Relaxed crystal structures

GdB2 (P6/mmm), relaxed in r2SCAN:
{"group": "P6/mmm", "cell": {"a": 3.296, "c": 3.967}, "sites": [["Gd", "1a", 0, 0, 0], ["B", "2d", "1/3", "2/3", 0.5]]}

YCo3B2 (P6/mmm), no spin, relaxed in r2SCAN:
{"group": "P6/mmm", "cell": {"a": 4.999, "c": 2.956}, "sites": [["Y", "1a", 0, 0, 0], ["B", "2c", "1/3", "2/3", 0], ["Co", "3g", 0.5, 0, 0.5]]}

GdNi4B (P6/mmm), relaxed in r2SCAN:
{"group": "P6/mmm", "cell": {"a": 4.966, "c": 6.89}, "sites": [["Gd", "1a", 0, 0, 0], ["Gd", "1b", 0, 0, 0.5], ["Ni", "2c", "1/3", "2/3", 0], ["B", "2d", "1/3", "2/3", 0.5], ["Ni", "6i", 0.5, 0, 0.2922]]}

GdSc2B6 (P6/mmm), relaxed in r2SCAN:
{"group": "P6/mmm", "cell": {"a": 3.183, "c": 11.09}, "sites": [["Gd", "1a", 0, 0, 0], ["Sc", "2e", 0, 0, 0.3401], ["B", "4h", "1/3", "2/3", 0.1849], ["B", "2d", "1/3", "2/3", 0.5]]}

GdZr2B6 (P6/mmm), relaxed in r2SCAN:
{"group": "P6/mmm", "cell": {"a": 3.2, "c": 11.104}, "sites": [["Gd", "1a", 0, 0, 0], ["Zr", "2e", 0, 0, 0.3413], ["B", "4h", "1/3", "2/3", 0.1829], ["B", "2d", "1/3", "2/3", 0.5]]}

GdTi2B6 (P6/mmm), relaxed in r2SCAN:
{"group": "P6/mmm", "cell": {"a": 3.089, "c": 10.534}, "sites": [["Gd", "1a", 0, 0, 0], ["Ti", "2e", 0, 0, 0.3482], ["B", "4h", "1/3", "2/3", 0.1976], ["B", "2d", "1/3", "2/3", 0.5]]}

GdNb2B6 (P6/mmm), relaxed in r2SCAN:
{"group": "P6/mmm", "cell": {"a": 3.14, "c": 10.64}, "sites": [["Gd", "1a", 0, 0, 0], ["Nb", "2e", 0, 0, 0.3486], ["B", "4h", "1/3", "2/3", 0.19], ["B", "2d", "1/3", "2/3", 0.5]]}

GdV2B6 (P6/mmm), relaxed in r2SCAN:
{"group": "P6/mmm", "cell": {"a": 3.051, "c": 10.125}, "sites": [["Gd", "1a", 0, 0, 0], ["V", "2e", 0, 0, 0.3549], ["B", "4h", "1/3", "2/3", 0.2042], ["B", "2d", "1/3", "2/3", 0.5]]}

GdRu3B2 (P6/mmm), relaxed in r2SCAN:
{"group": "P6/mmm", "cell": {"a": 5.495, "c": 3.02}, "sites": [["Gd", "1a", 0, 0, 0], ["B", "2c", "1/3", "2/3", 0], ["Ru", "3g", 0.5, 0, 0.5]]}
